Relaxed structures: Mg0.375Zn0.625O/ZnO on In0.375Al0.625N(0001)

Each layer is strained to the substrate's lattice, and an alloy is one quasirandom cell.

Bulk Mg0.375Zn0.625O, strained in its (0001) plane (6 Mg, 16 O and 10 Zn atoms), relaxed in r2SCAN+rVV10:
32
Lattice="6.534 0 0 -3.267 5.6586 0 0 0 10.2195" pbc="T T T"
O 1.633 0.948 0.639
O 4.903 0.939 0.648
O 0.004 3.76 0.699
O 3.267 3.773 0.654
Mg 0.001 1.862 1.231
Zn 3.268 1.876 1.246
Zn -1.635 4.73 1.24
Zn 1.638 4.724 1.26
O -0.004 1.89 3.2
O 3.264 1.885 3.234
O -1.637 4.722 3.228
O 1.617 4.712 3.253
Zn 1.614 0.948 3.812
Zn 4.913 0.95 3.809
Mg -0.022 3.76 3.784
Zn 3.269 3.779 3.799
O 1.627 0.948 5.804
O 4.907 0.938 5.801
O 0.004 3.771 5.753
O 3.263 3.781 5.791
Mg 1.621 4.707 6.339
Zn -0.01 1.91 6.389
Zn 3.276 1.895 6.354
Zn -1.62 4.701 6.36
O 3.273 1.891 8.34
O -1.63 4.717 8.346
O 1.647 4.715 8.31
O -0.002 1.877 8.377
Mg 1.654 0.946 8.883
Mg 4.881 0.931 8.894
Zn 0.016 3.784 8.919
Mg 3.271 3.767 8.895

Bulk ZnO, strained in its (0001) plane (ZnO), relaxed in r2SCAN+rVV10:
{"group": "P6_3mc", "cell": {"a": 3.267, "c": 5.142}, "sites": [["O", "2b", "1/3", "2/3", 0.6305], ["Zn", "2b", "1/3", "2/3", 0.2445]]}

A superlattice of the two layers (8 Mg, 48 O and 40 Zn atoms), relaxed in r2SCAN:
96
Lattice="6.534 0 0 -3.267 5.6586 0 0 0 30.7543" pbc="T T T"
O 1.623 0.943 0.667
O 4.904 0.941 0.67
O -0.003 3.754 0.686
O 3.262 3.767 0.672
Mg -0.003 1.87 1.235
Zn 3.263 1.873 1.249
Zn -1.634 4.719 1.245
Zn 1.627 4.717 1.252
O -0.005 1.896 3.198
O 3.261 1.882 3.234
O -1.633 4.714 3.231
O 1.617 4.71 3.244
Zn 1.611 0.944 3.812
Zn 4.912 0.948 3.809
Mg -0.014 3.764 3.79
Zn 3.267 3.776 3.805
O 0.011 3.776 5.748
O 1.627 0.943 5.798
O 4.905 0.932 5.797
O 3.258 3.779 5.794
Mg 1.624 4.708 6.346
Zn -0.009 1.909 6.376
Zn 3.273 1.89 6.36
Zn -1.62 4.697 6.363
O 3.27 1.886 8.34
O -1.636 4.715 8.342
O 1.649 4.72 8.306
O 0.002 1.875 8.359
Mg 1.65 0.941 8.88
Mg 4.889 0.937 8.886
Zn 0.015 3.782 8.912
Mg 3.267 3.764 8.887
O 1.625 0.952 10.848
O 4.913 0.949 10.851
O 0.004 3.762 10.902
O 3.268 3.773 10.853
Mg 0.002 1.875 11.45
Zn 3.269 1.877 11.446
Zn -1.635 4.73 11.447
Zn 1.64 4.729 11.455
O 0.001 1.907 13.413
O 3.268 1.889 13.431
O -1.623 4.718 13.435
O 1.626 4.717 13.44
Zn 1.62 0.949 14.01
Zn 4.916 0.949 14.01
Mg 0.001 3.777 14.009
Zn 3.269 3.784 14.004
O 1.631 0.947 15.998
O 4.904 0.947 15.999
O 0 3.775 15.978
O 3.268 3.777 15.997
Zn 0 1.896 16.589
Zn 3.267 1.89 16.58
Zn -1.629 4.716 16.584
Zn 1.629 4.715 16.581
O 0 1.888 18.577
O 3.267 1.887 18.571
O -1.633 4.716 18.573
O 1.633 4.716 18.572
Zn 1.634 0.943 19.161
Zn 4.9 0.943 19.16
Zn 0 3.774 19.164
Zn 3.267 3.773 19.159
O 4.9 0.943 21.15
O 3.267 3.772 21.149
O 1.633 0.943 21.151
O 0 3.772 21.152
Zn 0 1.886 21.737
Zn 3.267 1.886 21.737
Zn -1.634 4.715 21.737
Zn 1.634 4.715 21.737
O 0 1.885 23.724
O 3.267 1.885 23.725
O -1.634 4.714 23.725
O 1.633 4.714 23.725
Zn 1.633 0.942 24.309
Zn 4.901 0.942 24.309
Zn 0 3.771 24.308
Zn 3.267 3.771 24.307
O 1.631 0.942 26.296
O 4.901 0.942 26.295
O -0.001 3.769 26.295
O 3.266 3.771 26.293
Zn -0.001 1.885 26.881
Zn 3.266 1.885 26.872
Zn -1.634 4.713 26.874
Zn 1.632 4.713 26.874
O -0.002 1.885 28.872
O 3.265 1.885 28.856
O -1.635 4.711 28.86
O 1.631 4.711 28.859
Zn 1.639 0.938 29.439
Zn 4.891 0.937 29.441
Zn -0.001 3.777 29.448
Zn 3.265 3.77 29.442

A superlattice of the two layers (8 Mg, 48 O and 40 Zn atoms), relaxed in r2SCAN:
96
Lattice="6.534 0 0 -3.267 5.6586 0 0 0 30.7543" pbc="T T T"
O -0.004 1.891 0.667
O 3.262 1.883 0.672
O -1.631 4.711 0.668
O 1.618 4.706 0.682
Zn 4.904 0.941 1.248
Mg -0.013 3.765 1.229
Zn 3.268 3.776 1.246
Zn 1.621 0.937 1.251
O 1.629 0.939 3.239
O 4.904 0.929 3.237
O 0.011 3.774 3.189
O 3.259 3.778 3.234
Zn -0.009 1.905 3.813
Zn 3.274 1.889 3.801
Zn -1.62 4.695 3.806
Mg 1.624 4.706 3.79
O 1.648 4.717 5.75
O 0.001 1.873 5.799
O 3.271 1.884 5.782
O -1.638 4.711 5.787
Mg 1.65 0.939 6.32
Mg 4.889 0.934 6.329
Mg 3.265 3.762 6.333
Zn 0.014 3.779 6.357
O 4.912 0.944 8.295
O 1.624 0.95 8.287
O 0.004 3.76 8.349
O 3.263 3.772 8.3
Mg 0.001 1.871 8.89
Zn 3.267 1.875 8.888
Zn -1.637 4.729 8.887
Zn 1.638 4.726 8.915
O -0.002 1.902 10.852
O 3.265 1.886 10.873
O -1.628 4.717 10.874
O 1.62 4.714 10.902
Zn 3.272 3.779 11.449
Zn 1.617 0.947 11.455
Zn 4.913 0.953 11.458
Mg -0.012 3.769 11.45
O 1.632 0.948 13.441
O 4.905 0.939 13.445
O 0.015 3.784 13.416
O 3.26 3.783 13.441
Zn -0.005 1.905 14.025
Zn 3.275 1.895 14.01
Zn -1.625 4.707 14.014
Mg 1.635 4.72 14.016
O -0.001 1.891 16.013
O 3.268 1.889 16.006
O -1.631 4.715 16.007
O 1.632 4.717 15.985
Zn 1.635 0.944 16.588
Zn 4.899 0.939 16.594
Zn 0.006 3.779 16.603
Zn 3.262 3.777 16.59
O 1.633 0.945 18.579
O 4.9 0.944 18.583
O 0 3.775 18.589
O 3.266 3.775 18.581
Zn 0 1.887 19.169
Zn 3.266 1.888 19.167
Zn -1.635 4.718 19.169
Zn 1.634 4.717 19.173
O -0.001 1.887 21.157
O 3.266 1.887 21.156
O -1.635 4.717 21.157
O 1.633 4.717 21.16
Zn 1.633 0.944 21.742
Zn 4.9 0.944 21.742
Zn -0.001 3.773 21.741
Zn 3.266 3.773 21.743
O 1.631 0.944 23.729
O 4.899 0.944 23.729
O -0.002 3.773 23.728
O 3.265 3.774 23.729
Zn -0.002 1.888 24.311
Zn 3.266 1.887 24.31
Zn -1.635 4.716 24.311
Zn 1.631 4.716 24.31
O -0.002 1.888 26.297
O 3.266 1.887 26.295
O -1.634 4.714 26.297
O 1.631 4.715 26.297
Zn 1.633 0.944 26.873
Zn 4.899 0.943 26.875
Zn -0.001 3.773 26.882
Zn 3.265 3.772 26.875
O 1.633 0.944 28.856
O 4.897 0.941 28.859
O -0.001 3.773 28.873
O 3.264 3.771 28.86
Zn -0.001 1.877 29.44
Zn 3.265 1.885 29.442
Zn -1.642 4.72 29.439
Zn 1.638 4.718 29.447
